Fe6GaCd (P4/mmm)

Fe6GaCd was derived from Fe6GaAl (P4/mmm; itself a constructed crystal) by replacing Al by In, then replacing In by Cd.

Method
Our DFT code relaxed the cell in r2SCAN, with our DFT code's soft PAW datasets, plane waves to 500 eV, Gaussian smearing of 0.1 eV. A copy was also relaxed with the hybrid HSE06 (our DFT code), PBEsol (our DFT code) and the machine-learned potential PET-OMat-S.

Computing times, on virtual CPUs of a shared AMD EPYC server
Method | k-points | One run
r2SCAN (our DFT code) | 11×11×6 | 2.2 min on 1 CPU
PBEsol (our DFT code) | 11×11×6 | 95 s on 1 CPU
r2SCAN+SOC (VASP) | 11×11×6 | not given
LAK (VASP) | 11×11×6 | not given
HSE06 (our DFT code) | 9×9×5 | 40 s on 16 CPUs
PET-OMat-S | n/a | under 1 s on 1 CPU
PBEsol+DMFT (w2dynamics) | 12×12×6 | not given
One run is the wall time to compute the 8-atom cell from scratch, at fixed geometry with those k-points, plus any analysis of its bands, orbitals and charges, which differs between methods. DMFT's k-points and times are for primitive cells, which can have fewer atoms, and one run covers its bands and all the iterations of its loop.

HSE06 tends to make a metal's bands too wide and its moments too large, so a GGA is often nearer to measurement. The density of states is a broadened average over interpolated bands, and can be 20% or more from the value at the Fermi level itself. Bulk Fe6GaCd was computed with parallel spins. At its relaxed geometry under PBEsol, the lower of two antiparallel starts ends about 60 meV per magnetic atom higher, and no other order was tried.

Properties
Property | r2SCAN | HSE06 | PBEsol | PET-OMat-S
Formation energy (eV/atom) | 0.085 | 0.037 | 0.095 | 0.090
Spin moment per atom (μB) | 1.92 | 2.21 | 1.79 | n/a
Volume per atom (Å³) | 12.90 | 13.80 | 12.36 | 12.99
Density of states at E_F (states/eV per atom) | 0.63 | 0.25 | 0.72 | n/a
Highest phonon at Γ (cm⁻¹) | n/a | n/a | 287 | 264

It has no band gap in r2SCAN, and the states at the Fermi level are mainly Fe d. It has none in HSE06 either. Dynamical mean-field theory (PBEsol+DMFT in w2dynamics; U = 6.6 eV and J = 0.82 eV on Fe d) describes the paramagnet at 600 K. Such results depend on U and J. The paramagnet is a bad metal, in which d electrons of Fe scatter too strongly to form quasiparticles, so it has no mass enhancement. It has unscreened d moments of up to 2.2 μB.

Stability
At 0 K, r2SCAN finds it unstable against strain, though PBEsol finds no imaginary vibration at the zone centre. In r2SCAN it is unstable against its elements.

Structure
data_Fe6GaCd
_symmetry_space_group_name_H-M 'P4/mmm'
_symmetry_Int_Tables_number 123
_cell_length_a 3.755
_cell_length_b 3.755
_cell_length_c 7.32
_cell_angle_alpha 90
_cell_angle_beta 90
_cell_angle_gamma 90
loop_
_atom_site_label
_atom_site_fract_x
_atom_site_fract_y
_atom_site_fract_z
Cd1 0.5 0.5 0.5
Fe1 0 0 0
Fe2 0 0 0.5
Fe3 0 0.5 0.2374
Ga1 0.5 0.5 0